Relaxed structures from a DFT study of interstitial C near the interface of SiO2 on 4H-SiC(1-100)

They can include metastable forms and reference structures, such as a clean host or a free molecule. Learned potentials proposed many of the starting structures, and made any amorphous part.

A periodic cell (C81H4O69Si112, charge +1, net moment 1 μB), relaxed in r2SCAN:
266
Lattice="12.3112 0 0 0 10.0772 0 -0.1149 0.7693 25.09" pbc="T T T"
Si 7.624 5.177 0.182
Si 4.527 5.293 0.173
C 7.76 7.082 0.195
C 1.486 7.187 0.238
C 4.596 7.204 0.164
H 3.027 10.039 0.172
Si 10.746 5.153 0.347
Si 1.478 5.297 0.302
C 10.74 7.045 0.376
C 6.073 4.591 1.049
Si 6.158 7.787 1.046
Si 6.09 2.706 1.13
Si 12.291 2.658 1.148
Si 3.024 2.794 1.117
C 9.149 4.552 1.128
Si 3.048 7.773 1.129
Si 9.178 2.708 1.219
C 12.298 4.544 1.167
C 3.031 4.686 1.181
Si 9.208 7.771 1.192
Si 12.278 7.769 1.182
C 3.035 9.642 1.197
C 12.229 9.647 1.189
C 6.159 9.669 1.156
C 9.185 9.666 1.176
Si 1.491 0.207 2.035
Si 4.585 0.217 2.016
C 1.523 2.099 2.026
C 4.546 2.115 2.002
Si 7.656 0.204 2.083
Si 10.717 0.198 2.088
C 7.625 2.099 2.062
C 10.738 2.092 2.065
C 6.14 7.132 2.85
Si 6.102 5.233 2.866
Si 9.172 5.226 2.908
Si 12.276 5.213 2.939
Si 3.037 5.264 2.94
C 9.198 7.123 2.946
C 12.279 7.114 2.944
C 3.044 7.152 2.92
Si 1.504 2.721 3.806
Si 4.561 2.725 3.791
Si 7.638 2.721 3.818
Si 10.733 2.718 3.823
C 1.503 4.61 3.838
C 4.576 4.616 3.801
C 7.633 4.609 3.795
C 10.719 4.605 3.81
Si 10.739 7.747 3.83
Si 1.504 7.762 3.82
Si 4.593 7.768 3.776
Si 7.653 7.752 3.804
C 1.49 9.649 3.821
C 7.656 9.639 3.845
C 4.584 9.656 3.804
C 10.727 9.636 3.851
Si 3.037 0.2 4.694
Si 6.111 0.203 4.704
Si 9.192 0.197 4.725
Si 12.27 0.2 4.716
C 3.034 2.096 4.697
C 6.099 2.096 4.691
C 9.187 2.094 4.704
C 12.273 2.097 4.706
Si 1.492 5.243 5.606
Si 4.575 5.245 5.573
Si 7.642 5.244 5.572
Si 10.722 5.242 5.584
C 1.498 7.137 5.609
C 4.583 7.141 5.572
C 7.651 7.136 5.587
C 10.733 7.132 5.608
Si 3.026 2.724 6.462
Si 6.105 2.722 6.453
Si 9.187 2.723 6.467
Si 12.261 2.724 6.473
C 3.038 4.614 6.492
C 6.104 4.61 6.461
C 9.185 4.612 6.47
C 12.253 4.613 6.493
Si 3.044 7.76 6.477
Si 6.117 7.764 6.468
Si 9.19 7.761 6.479
Si 12.267 7.76 6.497
C 3.031 9.648 6.483
C 9.197 9.648 6.503
C 12.268 9.648 6.501
C 6.112 9.651 6.487
C 4.564 2.096 7.335
C 7.647 2.097 7.345
C 1.485 2.098 7.361
C 10.724 2.104 7.37
Si 1.492 10.28 7.375
Si 4.568 10.278 7.358
Si 7.656 10.28 7.367
Si 10.735 10.283 7.389
Si 6.106 5.246 8.222
Si 9.183 5.25 8.241
C 6.124 7.139 8.247
Si 3.038 5.245 8.271
Si 12.24 5.247 8.268
C 3.044 7.138 8.275
C 9.19 7.141 8.261
C 12.258 7.14 8.291
Si 1.466 2.722 9.119
Si 4.572 2.726 9.079
Si 7.645 2.727 9.104
Si 10.706 2.733 9.136
C 1.47 4.61 9.144
C 7.637 4.614 9.094
Si 4.602 7.758 9.142
Si 7.658 7.767 9.146
C 4.567 9.642 9.142
C 7.665 9.651 9.149
C 4.593 4.615 9.164
C 10.696 4.625 9.192
Si 1.498 7.764 9.156
Si 10.709 7.77 9.17
C 1.487 9.653 9.172
C 10.743 9.656 9.182
C 6.091 2.084 9.946
C 3.022 2.078 9.965
C 9.173 2.098 10.011
C 12.243 2.112 10.045
Si 3.031 10.251 10.042
Si 6.113 10.277 9.993
Si 9.203 10.29 10.049
Si -0.037 10.284 10.091
Si 7.632 5.255 10.839
Si 1.459 5.265 10.897
C 1.503 7.148 10.947
C 4.656 7.143 10.937
C 7.667 7.15 10.937
Si 4.659 5.259 10.96
Si 10.669 5.29 10.986
C 10.681 7.174 10.98
Si 3.101 2.817 11.626
Si 6.084 2.697 11.678
C 3.04 4.656 11.719
Si 9.185 2.699 11.78
Si 12.161 2.81 11.781
C 9.095 4.579 11.784
Si 3.106 7.689 11.803
Si 12.244 7.749 11.811
Si 6.17 7.814 11.84
C 3.054 9.585 11.842
C 6.129 9.686 11.767
C 9.215 9.709 11.85
C 6.194 4.565 11.852
C 12.211 4.678 11.877
Si 9.156 7.834 11.879
C -0.03 9.629 11.917
C 1.49 2.413 12.532
C 4.537 2.111 12.589
C 7.595 2.121 12.615
C 10.717 2.092 12.704
Si 4.597 10.281 12.662
Si 7.641 10.336 12.675
Si 10.753 10.288 12.827
Si 1.536 9.919 12.872
O 8.671 4.963 13.161
O 3.278 6.902 13.259
O 12.187 7.066 13.305
Si 2.969 5.314 13.443
Si 7.13 4.45 13.527
O 6.377 7.498 13.469
O 8.964 7.581 13.513
C 1.768 1.62 13.582
Si 0.028 5.472 13.597
H 10.685 2.534 13.71
O 7.301 2.833 13.861
O 1.521 5.134 14.123
H 4.632 9.876 14.084
Si 4.104 2.724 14.243
O 1.752 9.04 14.189
O 7.598 9.737 14.193
O 3.921 4.338 14.327
Si 7.646 8.106 14.349
O 10.899 9.806 14.394
O 2.637 1.838 14.52
O 11.387 5.065 14.831
O 6.48 5.004 14.864
O 4.868 2.238 15.538
Si 1.768 8.659 15.756
O 2.79 7.405 15.936
O 7.632 7.82 15.935
Si 11.215 9.349 15.938
O 0.2 8.361 16.075
Si 11.489 4.645 16.401
O 11.147 3.06 16.453
Si 6.271 5.075 16.472
O 5.235 6.307 16.637
O 9.928 8.682 16.609
O 2.34 9.912 16.634
O 11.61 0.558 16.809
Si 4.477 2.789 17.024
O 0.674 4.837 17.035
O 7.776 5.161 16.975
Si 4.06 7.338 16.972
O 3.141 3.708 17.07
O 4.651 8.869 17.098
O 5.693 3.802 17.32
O 10.402 5.451 17.269
Si 8.489 8.329 17.258
Si 11.808 1.983 17.472
O 1.065 2.333 17.681
Si 3.614 10.019 17.658
Si 1.703 3.822 17.802
O 4.261 1.417 17.854
Si 8.956 5.493 18
O 7.765 9.598 18.007
O 8.677 7.085 18.319
O 3.362 6.954 18.38
O 11.133 2.128 18.92
O 8.901 4.343 19.148
O 3.141 9.525 19.123
O 1.916 4.256 19.341
Si 8.06 10.191 19.53
Si 3.372 7.993 19.628
O 9.64 9.782 19.602
O 7.932 1.774 19.797
O 4.861 7.877 20.21
Si 8.602 3.235 20.328
O 11.732 8.141 20.335
Si 11.346 2.147 20.528
O 7.085 9.322 20.542
O 2.13 7.619 20.553
Si 10.717 9.363 20.735
Si 1.278 4.316 20.833
O 0.271 3.063 21.001
O 0.449 5.712 20.99
O 11.585 10.704 21.041
O 9.967 2.785 21.08
Si 0.635 7.322 21.079
Si 6.162 8.088 21.131
O 6.952 6.672 21.253
O 7.832 4.171 21.445
O 2.489 4.153 21.929
O 9.713 8.973 21.932
Si 7.829 5.642 22.167
O 9.265 6.43 22.352
O 0.602 7.863 22.59
O 5.535 8.337 22.595
Si 9.398 7.9 23.065
O 2.931 8.952 23.109
Si 2.758 4.515 23.483
Si 1.397 8.782 23.64
Si 4.466 8.935 23.626
O 7.328 5.465 23.712
O 0.757 10.296 23.676
O 4.941 10.508 23.74
O 4.101 5.433 23.753
O 7.632 0.908 23.854
O 10.483 0.878 23.883
O 1.463 5.421 23.893
O 8.018 8.253 23.897
H 10.688 5.502 24.029
O 10.666 8.142 24.051
Si 6.156 1.13 24.548
Si 11.976 1.039 24.555
Si 9.058 1.215 24.593
O 2.864 3.269 24.561
O 5.948 2.74 24.741
O -0.096 2.658 24.76
O 9.069 2.838 24.808

A periodic cell (C81H4O69Si112, charge +1, net moment 1 μB), relaxed in r2SCAN:
266
Lattice="12.3112 0 0 0 10.0772 0 -0.1149 0.7693 25.09" pbc="T T T"
Si 7.624 5.177 0.182
Si 4.527 5.293 0.173
C 7.759 7.082 0.194
C 1.486 7.187 0.238
C 4.596 7.204 0.163
H 3.027 10.039 0.171
Si 10.746 5.153 0.346
Si 1.478 5.297 0.301
C 10.74 7.045 0.375
C 6.072 4.591 1.049
Si 6.158 7.787 1.046
Si 6.09 2.706 1.129
Si 12.291 2.659 1.147
Si 3.024 2.794 1.116
C 9.149 4.553 1.127
Si 3.048 7.774 1.129
Si 9.178 2.708 1.218
C 12.298 4.545 1.167
C 3.031 4.686 1.18
Si 9.208 7.771 1.192
Si 12.278 7.769 1.181
C 3.035 9.642 1.196
C 12.229 9.647 1.188
C 6.159 9.669 1.155
C 9.185 9.666 1.175
Si 1.491 0.207 2.035
Si 4.585 0.217 2.016
C 1.523 2.099 2.026
C 4.546 2.115 2.002
Si 7.656 0.204 2.082
Si 10.717 0.198 2.087
C 7.625 2.1 2.062
C 10.738 2.092 2.065
C 6.14 7.132 2.85
Si 6.102 5.233 2.866
Si 9.172 5.226 2.908
Si 12.276 5.213 2.939
Si 3.037 5.265 2.94
C 9.198 7.123 2.946
C 12.278 7.114 2.943
C 3.044 7.152 2.919
Si 1.504 2.721 3.806
Si 4.561 2.726 3.79
Si 7.638 2.721 3.817
Si 10.733 2.718 3.823
C 1.502 4.61 3.837
C 4.576 4.616 3.801
C 7.633 4.609 3.795
C 10.719 4.605 3.81
Si 10.739 7.747 3.829
Si 1.504 7.762 3.82
Si 4.593 7.768 3.776
Si 7.653 7.752 3.803
C 1.49 9.65 3.82
C 7.656 9.639 3.845
C 4.584 9.656 3.803
C 10.727 9.636 3.851
Si 3.036 0.2 4.693
Si 6.111 0.203 4.704
Si 9.192 0.198 4.724
Si 12.27 0.2 4.715
C 3.033 2.096 4.697
C 6.099 2.097 4.69
C 9.187 2.094 4.704
C 12.273 2.097 4.705
Si 1.492 5.244 5.606
Si 4.574 5.245 5.573
Si 7.642 5.244 5.571
Si 10.722 5.242 5.584
C 1.498 7.138 5.608
C 4.583 7.141 5.571
C 7.65 7.136 5.586
C 10.733 7.133 5.608
Si 3.026 2.724 6.462
Si 6.105 2.722 6.453
Si 9.186 2.723 6.467
Si 12.261 2.725 6.472
C 3.038 4.615 6.491
C 6.104 4.61 6.46
C 9.185 4.612 6.469
C 12.253 4.613 6.492
Si 3.043 7.76 6.477
Si 6.117 7.764 6.467
Si 9.19 7.761 6.479
Si 12.267 7.76 6.496
C 3.031 9.648 6.483
C 9.197 9.648 6.502
C 12.268 9.648 6.5
C 6.112 9.651 6.486
C 4.564 2.096 7.334
C 7.646 2.097 7.345
C 1.485 2.098 7.36
C 10.724 2.104 7.37
Si 1.492 10.281 7.375
Si 4.568 10.278 7.358
Si 7.656 10.281 7.366
Si 10.735 10.283 7.388
Si 6.106 5.246 8.222
Si 9.183 5.25 8.241
C 6.123 7.139 8.246
Si 3.038 5.245 8.27
Si 12.239 5.247 8.268
C 3.044 7.139 8.275
C 9.19 7.141 8.261
C 12.258 7.14 8.291
Si 1.465 2.722 9.118
Si 4.572 2.726 9.079
Si 7.645 2.727 9.103
Si 10.706 2.733 9.136
C 1.47 4.61 9.143
C 7.637 4.615 9.093
Si 4.602 7.758 9.141
Si 7.658 7.767 9.146
C 4.567 9.642 9.141
C 7.665 9.651 9.148
C 4.592 4.615 9.163
C 10.696 4.625 9.191
Si 1.498 7.765 9.155
Si 10.709 7.771 9.169
C 1.487 9.653 9.172
C 10.743 9.656 9.182
C 6.091 2.084 9.945
C 3.022 2.078 9.964
C 9.173 2.098 10.011
C 12.243 2.112 10.044
Si 3.032 10.251 10.042
Si 6.113 10.277 9.993
Si 9.203 10.291 10.048
Si -0.037 10.284 10.091
Si 7.632 5.255 10.838
Si 1.459 5.265 10.896
C 1.503 7.148 10.947
C 4.656 7.143 10.937
C 7.667 7.15 10.936
Si 4.659 5.259 10.959
Si 10.669 5.291 10.986
C 10.681 7.174 10.98
Si 3.101 2.817 11.626
Si 6.084 2.697 11.678
C 3.04 4.655 11.718
Si 9.185 2.699 11.78
Si 12.16 2.81 11.781
C 9.095 4.579 11.783
Si 3.106 7.689 11.802
Si 12.244 7.749 11.81
Si 6.17 7.814 11.839
C 3.054 9.585 11.842
C 6.129 9.686 11.767
C 9.215 9.709 11.849
C 6.194 4.565 11.851
C 12.211 4.678 11.877
Si 9.156 7.835 11.878
C -0.03 9.63 11.917
C 1.489 2.413 12.532
C 4.537 2.11 12.589
C 7.595 2.121 12.614
C 10.717 2.092 12.704
Si 4.598 10.281 12.661
Si 7.641 10.337 12.674
Si 10.753 10.288 12.827
Si 1.536 9.919 12.872
O 8.671 4.964 13.161
O 3.279 6.902 13.258
O 12.186 7.067 13.305
Si 2.969 5.314 13.443
Si 7.13 4.451 13.527
O 6.377 7.498 13.469
O 8.965 7.581 13.512
C 1.766 1.621 13.582
Si 0.028 5.472 13.596
H 10.684 2.534 13.71
O 7.301 2.833 13.86
O 1.521 5.135 14.123
H 4.635 9.875 14.083
Si 4.103 2.723 14.243
O 1.752 9.04 14.189
O 7.599 9.737 14.192
O 3.92 4.337 14.327
Si 7.646 8.107 14.348
O 10.899 9.805 14.393
O 2.636 1.838 14.52
O 11.387 5.065 14.831
O 6.478 5.004 14.863
O 4.867 2.237 15.538
Si 1.769 8.66 15.756
O 2.792 7.406 15.935
O 7.632 7.819 15.934
Si 11.215 9.349 15.938
O 0.202 8.362 16.076
Si 11.49 4.645 16.401
O 11.147 3.06 16.453
Si 6.273 5.075 16.471
O 5.237 6.308 16.638
O 9.929 8.68 16.609
O 2.342 9.913 16.633
O 11.608 0.559 16.808
Si 4.478 2.788 17.025
O 0.675 4.837 17.034
O 7.779 5.159 16.971
Si 4.061 7.339 16.972
O 3.142 3.707 17.072
O 4.653 8.87 17.099
O 5.694 3.803 17.319
O 10.404 5.451 17.271
Si 8.489 8.328 17.257
Si 11.807 1.983 17.472
O 1.064 2.332 17.681
Si 3.615 10.019 17.659
Si 1.703 3.822 17.802
O 4.262 1.417 17.855
Si 8.956 5.492 17.999
O 7.765 9.598 18.005
O 8.675 7.084 18.318
O 3.362 6.954 18.379
O 11.133 2.128 18.919
O 8.899 4.343 19.148
O 3.141 9.524 19.124
O 1.913 4.256 19.341
Si 8.059 10.19 19.529
Si 3.371 7.992 19.628
O 9.639 9.781 19.602
O 7.931 1.773 19.796
O 4.86 7.875 20.211
Si 8.601 3.235 20.328
O 11.73 8.14 20.335
Si 11.345 2.147 20.528
O 7.084 9.322 20.54
O 2.128 7.617 20.551
Si 10.716 9.362 20.735
Si 1.277 4.315 20.834
O 0.27 3.062 21.002
O 0.448 5.711 20.992
O 11.585 10.703 21.041
O 9.966 2.785 21.079
Si 0.634 7.321 21.079
Si 6.162 8.088 21.131
O 6.952 6.671 21.253
O 7.832 4.171 21.445
O 2.488 4.152 21.929
O 9.712 8.974 21.932
Si 7.829 5.641 22.167
O 9.264 6.43 22.352
O 0.602 7.864 22.59
O 5.535 8.337 22.595
Si 9.397 7.9 23.065
O 2.931 8.952 23.108
Si 2.758 4.515 23.482
Si 1.397 8.782 23.64
Si 4.466 8.935 23.625
O 7.327 5.465 23.712
O 0.757 10.296 23.676
O 4.941 10.508 23.739
O 4.101 5.433 23.753
O 7.632 0.908 23.854
O 10.483 0.878 23.883
O 1.463 5.421 23.893
O 8.018 8.253 23.896
H 10.688 5.502 24.028
O 10.665 8.142 24.051
Si 6.156 1.13 24.547
Si 11.976 1.039 24.554
Si 9.058 1.215 24.593
O 2.864 3.269 24.561
O 5.948 2.74 24.741
O -0.096 2.659 24.759
O 9.069 2.838 24.808

A periodic cell (C81H4O69Si112, charge +1, net moment 1 μB), relaxed in r2SCAN:
266
Lattice="12.3112 0 0 0 10.0772 0 -0.1149 0.7693 25.09" pbc="T T T"
Si 7.621 5.165 0.18
Si 4.527 5.279 0.173
C 7.759 7.07 0.198
C 1.485 7.176 0.233
C 4.601 7.191 0.152
H 3.028 10.026 0.171
Si 10.744 5.139 0.346
Si 1.476 5.285 0.304
C 10.739 7.031 0.373
C 6.072 4.576 1.05
Si 6.158 7.772 1.046
Si 6.09 2.691 1.134
Si 3.023 2.78 1.119
C 9.147 4.538 1.127
Si 3.05 7.759 1.123
Si 12.29 2.645 1.153
Si 9.177 2.694 1.223
C 12.296 4.531 1.169
C 3.03 4.673 1.181
Si 9.208 7.756 1.193
Si 12.277 7.755 1.18
C 3.035 9.627 1.195
C 12.228 9.633 1.19
C 6.16 9.654 1.156
C 9.184 9.651 1.177
Si 1.491 0.191 2.035
Si 4.585 0.201 2.016
C 1.522 2.084 2.029
C 4.545 2.099 2.005
Si 7.656 0.188 2.085
Si 10.716 0.182 2.09
C 7.624 2.084 2.067
C 10.737 2.077 2.07
C 6.139 7.115 2.85
Si 3.036 5.248 2.941
Si 6.102 5.215 2.869
Si 9.171 5.209 2.911
Si 12.274 5.197 2.942
C 3.044 7.136 2.915
C 9.197 7.105 2.947
C 12.277 7.097 2.943
Si 1.504 2.703 3.81
Si 4.56 2.707 3.794
Si 7.637 2.703 3.825
Si 10.731 2.699 3.829
C 1.502 4.592 3.839
C 4.575 4.598 3.803
C 7.633 4.591 3.8
C 10.718 4.587 3.814
Si 1.504 7.744 3.818
Si 4.593 7.75 3.775
Si 7.652 7.733 3.805
Si 10.737 7.728 3.83
C 1.49 9.632 3.82
C 4.584 9.638 3.802
C 7.655 9.621 3.845
C 10.725 9.617 3.852
Si 3.036 0.181 4.692
Si 6.11 0.184 4.704
Si 9.189 0.178 4.727
Si 12.269 0.18 4.715
C 3.033 2.077 4.702
C 6.097 2.078 4.697
C 9.185 2.075 4.712
C 12.273 2.078 4.711
Si 1.491 5.222 5.609
Si 4.574 5.224 5.577
Si 7.641 5.222 5.579
Si 10.721 5.22 5.589
C 1.498 7.117 5.607
C 4.583 7.12 5.57
C 7.65 7.114 5.589
C 10.73 7.111 5.609
Si 3.026 2.702 6.469
Si 6.101 2.7 6.462
Si 9.186 2.701 6.478
Si 12.261 2.702 6.48
C 3.037 4.592 6.495
C 6.102 4.588 6.467
C 9.185 4.59 6.479
C 12.253 4.591 6.497
Si 3.045 7.738 6.474
Si 6.116 7.741 6.469
Si 9.189 7.738 6.484
Si 12.264 7.738 6.494
C 3.031 9.626 6.479
C 6.112 9.629 6.483
C 9.193 9.626 6.503
C 12.265 9.626 6.497
C 4.561 2.074 7.347
C 1.485 2.075 7.37
C 7.642 2.075 7.354
C 10.725 2.081 7.381
Si 1.491 10.257 7.368
Si 4.57 10.255 7.354
Si 7.651 10.258 7.369
Si 10.73 10.259 7.384
Si 6.103 5.22 8.23
C 6.123 7.113 8.249
Si 3.036 5.219 8.275
Si 9.185 5.224 8.253
Si 12.242 5.22 8.273
C 3.046 7.113 8.27
C 9.189 7.116 8.269
C 12.256 7.113 8.286
Si 1.468 2.695 9.134
Si 4.562 2.703 9.098
Si 7.64 2.702 9.115
C 7.635 4.589 9.101
Si 1.497 7.736 9.142
Si 4.602 7.728 9.145
C 4.573 9.614 9.131
Si 10.713 2.708 9.153
C 1.471 4.582 9.151
C 4.588 4.591 9.174
C 10.703 4.599 9.203
Si 7.655 7.742 9.151
Si 10.711 7.739 9.176
C 1.485 9.626 9.158
C 7.657 9.627 9.151
C 10.732 9.627 9.171
C 3.022 2.051 9.99
C 6.082 2.062 9.965
C 9.17 2.073 10.016
Si 3.04 10.229 10.01
Si 6.106 10.254 10
Si 9.196 10.266 10.043
C 12.25 2.085 10.066
Si 12.261 10.257 10.063
Si 7.631 5.231 10.844
Si 1.464 5.224 10.909
C 1.504 7.117 10.924
C 4.645 7.111 10.948
C 7.662 7.126 10.944
Si 4.638 5.216 10.977
Si 10.691 5.249 11.005
C 10.695 7.138 10.996
Si 3.04 2.713 11.701
Si 6.071 2.678 11.699
Si 9.179 2.677 11.784
Si 12.192 2.732 11.835
C 3.02 4.581 11.756
C 9.102 4.554 11.781
Si -0.044 7.734 11.803
Si 3.084 7.691 11.773
C 3.058 9.581 11.802
C 6.115 9.667 11.778
C 9.203 9.682 11.837
C 6.192 4.545 11.864
C 12.238 4.622 11.914
Si 6.164 7.79 11.852
Si 9.16 7.806 11.876
C -0.047 9.604 11.877
C 1.477 2.041 12.624
C 7.585 2.106 12.626
C 4.525 2.089 12.66
C 10.697 2.064 12.706
Si 1.528 10.136 12.677
Si 4.584 10.257 12.685
Si 7.636 10.32 12.672
Si 10.736 10.266 12.8
O 8.69 4.941 13.16
O 3.211 6.933 13.242
O -0.026 7.069 13.307
Si 2.987 5.335 13.44
Si 7.15 4.448 13.534
O 6.391 7.49 13.485
O 8.978 7.562 13.512
Si 0.071 5.469 13.612
H 10.666 2.484 13.722
O 7.292 2.826 13.874
C 1.55 2.284 13.993
H 4.597 9.806 14.093
O 1.56 5.102 14.159
O 1.741 9.693 14.216
O 7.607 9.728 14.192
Si 4.188 2.847 14.277
O 4.059 4.468 14.31
Si 7.671 8.1 14.352
O 10.86 9.791 14.365
O 2.519 2.433 14.746
O 11.406 5.119 14.843
O 6.56 5.044 14.879
O 4.852 2.292 15.598
Si 1.839 8.991 15.684
O 2.898 7.752 15.753
O 7.705 7.844 15.943
Si 11.249 9.412 15.905
O 0.311 8.525 15.99
Si 11.48 4.722 16.419
O 11.115 3.147 16.492
Si 6.27 5.214 16.464
O 5.237 6.468 16.535
O 10.017 8.7 16.637
O 11.609 0.655 16.738
O 2.409 10.145 16.688
Si 4.092 7.546 16.864
O 7.746 5.284 17.037
Si 4.476 2.911 17.073
O 3.135 3.814 17.1
O 0.661 4.923 17.056
O 4.718 9.048 17.116
O 5.665 3.961 17.316
O 10.388 5.537 17.268
Si 8.555 8.376 17.262
Si 11.797 2.048 17.469
O 1.047 2.419 17.685
Si 3.678 10.171 17.725
Si 1.689 3.904 17.816
O 4.314 1.57 17.961
Si 8.96 5.567 18.032
O 7.81 9.657 17.97
O 3.311 7.119 18.22
O 8.718 7.163 18.363
O 11.128 2.116 18.923
O 8.919 4.385 19.151
O 3.203 9.615 19.168
O 1.913 4.316 19.357
Si 8.053 10.222 19.512
Si 3.364 8.039 19.562
O 9.628 9.813 19.62
O 7.924 1.805 19.781
O 4.846 7.818 20.147
Si 8.6 3.262 20.318
O 11.716 8.162 20.332
Si 11.338 2.158 20.53
O 2.108 7.636 20.461
O 7.048 9.332 20.482
Si 10.703 9.38 20.747
Si 1.268 4.338 20.845
O 0.264 3.08 20.99
O 0.44 5.733 21.002
O 9.96 2.805 21.074
Si 0.633 7.344 21.052
Si 6.139 8.086 21.079
O 11.573 10.719 21.061
O 6.952 6.685 21.234
O 7.818 4.185 21.434
O 2.48 4.151 21.933
O 9.697 8.979 21.938
Si 7.817 5.653 22.159
O 9.256 6.431 22.348
O 5.506 8.347 22.538
O 0.623 7.877 22.565
Si 9.389 7.897 23.066
O 2.932 8.954 23.107
Si 2.754 4.504 23.487
Si 1.4 8.78 23.638
Si 4.469 8.927 23.61
O 7.315 5.47 23.704
O 0.759 10.292 23.68
O 4.949 10.496 23.738
O 4.1 5.418 23.754
O 7.634 0.897 23.855
O 10.483 0.867 23.886
O 1.459 5.41 23.896
O 8.01 8.245 23.899
H 10.685 5.488 24.027
O 10.664 8.129 24.047
Si 6.159 1.118 24.55
Si 11.975 1.029 24.558
Si 9.059 1.202 24.596
O 2.861 3.256 24.563
O 5.949 2.727 24.744
O -0.099 2.649 24.764
O 9.069 2.825 24.813
